Relaxed structures from a DFT study of these cases:
- Hf in place of one Si atom in the top plane of the Si-terminated MnP-type RhSi(011) surface; axes b < a < c
- Hf in place of one Si atom 1.4 Å below the Si-terminated MnP-type RhSi(011) surface; axes b < a < c
- Hf in place of one Si atom 2.6 Å below the Si-terminated MnP-type RhSi(011) surface; axes b < a < c
- Hf in place of one Si atom 4.2 Å below the Si-terminated MnP-type RhSi(011) surface; axes b < a < c

They can include metastable forms, forms that only their symmetry keeps from distorting, and reference structures, such as a clean host or a free molecule. Many lattices were held, and may come from another functional. Learned potentials proposed many of the starting structures, and made any amorphous part.

A slab (1 Hf, 32 Rh and 31 Si atoms), relaxed in rev-vdW-DF2 with the first 20 atoms held:
64
Lattice="9.0261 0 0 -2.1576 8.7645 0 0 0 23.6" pbc="T T F"
Si 0.008 1.305 5.5
Si 6.682 4.062 5.5
Si 3.442 5.688 5.5
Si 1.09 8.444 5.5
Rh -0.078 3.615 6.226
Rh 4.418 3.594 6.226
Rh -1.174 7.976 6.226
Rh 3.356 7.998 6.226
Rh 2.271 1.739 6.491
Rh 6.801 1.761 6.491
Rh 1.209 6.143 6.491
Rh 5.705 6.121 6.491
Si 4.537 1.292 7.217
Si 2.185 4.05 7.217
Si -1.054 5.675 7.217
Si 5.619 8.432 7.217
Si 1.077 0.468 8.293
Si 7.751 3.225 8.293
Si 4.511 4.85 8.293
Si 2.159 7.607 8.293
Rh 5.502 2.734 9.051
Rh 1.019 2.767 9.061
Rh -0.093 7.116 9.057
Rh 4.455 7.149 9.057
Rh 3.348 0.873 9.275
Rh 7.895 0.924 9.278
Rh 2.303 5.305 9.286
Rh 6.782 5.262 9.281
Si 5.635 0.448 9.988
Si 3.269 3.189 9.992
Si 0.038 4.829 10.008
Si 6.701 7.578 10.006
Si -0.212 2.385 11.106
Si 5.589 4.024 11.096
Si 3.223 6.763 11.1
Si -0.016 8.384 11.107
Rh 2.064 1.932 11.806
Rh 6.541 1.92 11.815
Rh 0.948 6.296 11.836
Rh 5.497 6.334 11.824
Rh 4.407 0.043 12
Rh 8.938 0.092 12.041
Rh 7.839 4.436 12.03
Rh 3.352 4.478 12.019
Si 4.306 2.349 12.723
Si 1.115 3.979 12.8
Si -1.273 6.753 12.804
Si 4.515 8.399 12.793
Si 4.338 5.864 13.941
Si 0.902 1.464 13.964
Si 6.739 3.153 13.968
Si 1.171 7.523 13.976
Rh 3.218 1.098 14.496
Rh 2.084 5.332 14.549
Rh 7.653 0.982 14.581
Rh 6.683 5.474 14.57
Rh 4.442 3.605 14.704
Rh -0.066 3.534 14.772
Rh 3.38 7.943 14.809
Rh -1.085 7.96 14.832
Si 5.417 1.513 15.347
Si 5.66 7.489 15.338
Si -0.101 5.845 15.373
Hf 2.213 3.075 15.886

A slab (1 Hf, 32 Rh and 31 Si atoms), relaxed in rev-vdW-DF2 with the first 20 atoms held:
64
Lattice="9.0261 0 0 -2.1576 8.7645 0 0 0 23.6" pbc="T T F"
Si 0.008 1.305 5.5
Si 6.682 4.062 5.5
Si 3.442 5.688 5.5
Si 1.09 8.444 5.5
Rh -0.078 3.615 6.226
Rh 4.418 3.594 6.226
Rh -1.174 7.976 6.226
Rh 3.356 7.998 6.226
Rh 2.271 1.739 6.491
Rh 6.801 1.761 6.491
Rh 1.209 6.143 6.491
Rh 5.705 6.121 6.491
Si 4.537 1.292 7.217
Si 2.185 4.05 7.217
Si -1.054 5.675 7.217
Si 5.619 8.432 7.217
Si 1.077 0.468 8.293
Si 7.751 3.225 8.293
Si 4.511 4.85 8.293
Si 2.159 7.607 8.293
Rh 0.995 2.792 9.005
Rh 5.516 2.718 9.066
Rh -0.088 7.101 9.053
Rh 4.427 7.15 9.078
Rh 3.351 0.87 9.241
Rh 7.881 0.91 9.272
Rh 6.78 5.238 9.277
Rh 2.295 5.31 9.294
Si 3.321 3.218 9.935
Si 0.036 4.836 10.049
Si 6.697 7.524 9.951
Si 5.595 0.433 10.065
Si -0.227 2.376 11.086
Si 0.033 8.337 11.105
Si 5.63 3.952 11.152
Si 3.245 6.73 11.157
Rh 2.092 1.976 11.572
Rh 8.91 0.061 11.908
Rh 6.571 1.845 11.88
Rh 0.989 6.276 11.948
Rh 5.532 6.282 11.855
Rh 3.403 4.414 12.031
Rh 7.887 4.399 12.097
Rh 4.378 0.045 12.175
Si 1.167 3.929 12.802
Si 4.541 8.295 12.847
Si -1.249 6.769 12.943
Si 4.296 2.31 12.954
Hf 1.363 1.063 13.824
Si 6.935 2.995 14.007
Si 4.533 5.64 14.008
Si 1.365 7.412 14.132
Rh 7.869 0.784 14.589
Rh 2.274 5.16 14.644
Rh 6.887 5.293 14.676
Rh 0.206 3.269 14.825
Rh 3.616 7.742 14.936
Rh 4.726 3.416 14.998
Rh 3.571 0.9 15.074
Rh -0.847 7.691 15.253
Si 0.091 5.567 15.388
Si 5.856 7.282 15.443
Si 5.814 1.341 15.567
Si 2.454 2.948 15.562

A slab (1 Hf, 32 Rh and 31 Si atoms), relaxed in rev-vdW-DF2 with the first 20 atoms held:
64
Lattice="9.0261 0 0 -2.1576 8.7645 0 0 0 23.6" pbc="T T F"
Si 0.008 1.305 5.5
Si 6.682 4.062 5.5
Si 3.442 5.688 5.5
Si 1.09 8.444 5.5
Rh -0.078 3.615 6.226
Rh 4.418 3.594 6.226
Rh -1.174 7.976 6.226
Rh 3.356 7.998 6.226
Rh 2.271 1.739 6.491
Rh 6.801 1.761 6.491
Rh 1.209 6.143 6.491
Rh 5.705 6.121 6.491
Si 4.537 1.292 7.217
Si 2.185 4.05 7.217
Si -1.054 5.675 7.217
Si 5.619 8.432 7.217
Si 1.077 0.468 8.293
Si 7.751 3.225 8.293
Si 4.511 4.85 8.293
Si 2.159 7.607 8.293
Rh 5.497 2.736 9.056
Rh 1.012 2.776 9.067
Rh -0.077 7.1 9.059
Rh 4.44 7.146 9.053
Rh 7.879 0.93 9.24
Rh 3.353 0.873 9.286
Rh 6.787 5.236 9.27
Rh 2.301 5.303 9.306
Si 6.698 7.511 9.879
Si 5.635 0.457 10.016
Si 3.28 3.193 10.008
Si 0.031 4.838 10.06
Si -0.198 2.423 11.107
Si 5.62 4.005 11.13
Si 3.229 6.763 11.125
Si -0.001 8.379 11.12
Rh 8.871 0.08 11.795
Rh 2.086 1.943 11.814
Rh 5.512 6.325 11.811
Rh 6.595 1.922 11.87
Rh 0.959 6.318 11.893
Rh 4.422 0.066 12.046
Rh 3.374 4.468 12.043
Rh 7.869 4.449 12.117
Si 4.355 2.369 12.794
Si 1.109 4.002 12.849
Si 4.546 8.403 12.794
Si -1.308 6.843 12.925
Hf 0.496 1.247 13.938
Si 4.442 5.86 13.982
Si 1.186 7.541 13.992
Si 6.832 3.032 14.102
Rh 3.223 1.081 14.531
Rh 2.143 5.359 14.561
Rh 6.73 5.457 14.664
Rh 4.507 3.578 14.797
Rh 3.467 7.974 14.803
Rh -0.022 3.582 14.967
Rh -0.986 7.88 15.153
Si 2.234 3.058 15.323
Si 5.331 1.476 15.505
Si -0.003 5.825 15.465
Si 5.7 7.487 15.515
Rh 7.592 1.066 15.623

A slab (1 Hf, 32 Rh and 31 Si atoms), relaxed in rev-vdW-DF2 with the first 20 atoms held:
64
Lattice="9.0261 0 0 -2.1576 8.7645 0 0 0 23.6" pbc="T T F"
Si 0.008 1.305 5.5
Si 6.682 4.062 5.5
Si 3.442 5.688 5.5
Si 1.09 8.444 5.5
Rh -0.078 3.615 6.226
Rh 4.418 3.594 6.226
Rh -1.174 7.976 6.226
Rh 3.356 7.998 6.226
Rh 2.271 1.739 6.491
Rh 6.801 1.761 6.491
Rh 1.209 6.143 6.491
Rh 5.705 6.121 6.491
Si 4.537 1.292 7.217
Si 2.185 4.05 7.217
Si -1.054 5.675 7.217
Si 5.619 8.432 7.217
Si 1.077 0.468 8.293
Si 7.751 3.225 8.293
Si 4.511 4.85 8.293
Si 2.159 7.607 8.293
Rh 0.999 2.782 9.024
Rh 5.511 2.719 9.068
Rh -0.095 7.108 9.05
Rh 4.452 7.162 9.056
Rh 2.3 5.319 9.248
Rh 3.345 0.874 9.266
Rh 7.894 0.922 9.29
Rh 6.777 5.251 9.281
Si 5.624 0.455 10.036
Si 3.28 3.182 9.971
Si 0.043 4.83 10.023
Si 6.708 7.564 10.013
Si -0.232 2.366 11.099
Si 5.615 3.999 11.115
Si 3.254 6.787 11.098
Si 0.027 8.361 11.107
Rh 2.026 1.944 11.68
Rh 0.975 6.272 11.839
Rh 5.532 6.299 11.847
Rh 6.558 1.895 11.89
Rh 3.323 4.548 11.917
Rh 8.988 0.054 12.037
Rh 7.882 4.396 12.07
Rh 2.279 8.763 12.082
Si 1.147 3.95 12.82
Si -1.226 6.711 12.831
Si 4.571 8.338 12.842
Hf 4.209 2.435 13.115
Si 1.201 1.31 13.95
Si 4.527 5.569 14.003
Si 1.38 7.386 14.025
Si 6.939 3.006 14.075
Rh 7.886 0.815 14.613
Rh 2.298 5.148 14.641
Rh 6.876 5.311 14.677
Rh 0.164 3.373 14.874
Rh -0.897 7.816 14.883
Rh 3.597 7.752 14.9
Rh 3.438 0.862 15.029
Rh 4.747 3.431 15.327
Si 5.854 7.314 15.335
Si 0.082 5.699 15.353
Si 5.749 1.281 15.544
Si 2.395 2.934 15.573

A slab (1 Hf, 32 Rh and 31 Si atoms), relaxed in rev-vdW-DF2 with the first 20 atoms held:
64
Lattice="9.0261 0 0 -2.1576 8.7645 0 0 0 23.6" pbc="T T F"
Si 0.008 1.305 5.5
Si 6.682 4.062 5.5
Si 3.442 5.688 5.5
Si 1.09 8.444 5.5
Rh -0.078 3.615 6.226
Rh 4.418 3.594 6.226
Rh -1.174 7.976 6.226
Rh 3.356 7.998 6.226
Rh 2.271 1.739 6.491
Rh 6.801 1.761 6.491
Rh 1.209 6.143 6.491
Rh 5.705 6.121 6.491
Si 4.537 1.292 7.217
Si 2.185 4.05 7.217
Si -1.054 5.675 7.217
Si 5.619 8.432 7.217
Si 1.077 0.468 8.293
Si 7.751 3.225 8.293
Si 4.511 4.85 8.293
Si 2.159 7.607 8.293
Rh 5.435 2.73 8.86
Rh 4.45 7.16 9.041
Rh 0.998 2.767 9.07
Rh -0.093 7.123 9.058
Rh 6.76 5.319 9.185
Rh 3.366 0.856 9.288
Rh 7.872 0.949 9.303
Rh 2.299 5.288 9.283
Si 5.665 0.448 10.133
Si 3.278 3.166 10.088
Si 6.737 7.605 10.113
Si -0.008 4.794 10.181
Hf 6.052 3.649 11.099
Si 0.088 2.113 11.198
Si 3.522 6.522 11.159
Si 0.286 8.151 11.185
Rh 2.365 1.693 12.002
Rh 1.268 6.043 12.004
Rh 5.792 6.117 12.015
Rh 6.95 1.53 12.19
Rh 3.706 4.186 12.202
Rh 2.576 8.55 12.221
Rh -1.89 8.561 12.269
Rh -0.764 4.13 12.43
Si 4.615 2.074 13.012
Si 1.486 3.726 12.993
Si -0.934 6.495 13
Si 4.819 8.058 13.034
Si 4.739 5.506 14.141
Si 1.558 7.219 14.145
Si 1.286 1.114 14.154
Si 7.143 2.838 14.241
Rh 8.053 0.639 14.836
Rh 3.635 0.76 14.798
Rh 2.478 5.028 14.779
Rh 7.067 5.157 14.829
Rh 0.353 3.22 15.034
Rh 4.879 3.264 15.038
Rh -0.7 7.64 15.05
Rh 3.771 7.589 15.068
Si 2.613 2.768 15.538
Si 0.29 5.546 15.54
Si 5.852 1.154 15.568
Si 6.05 7.153 15.569
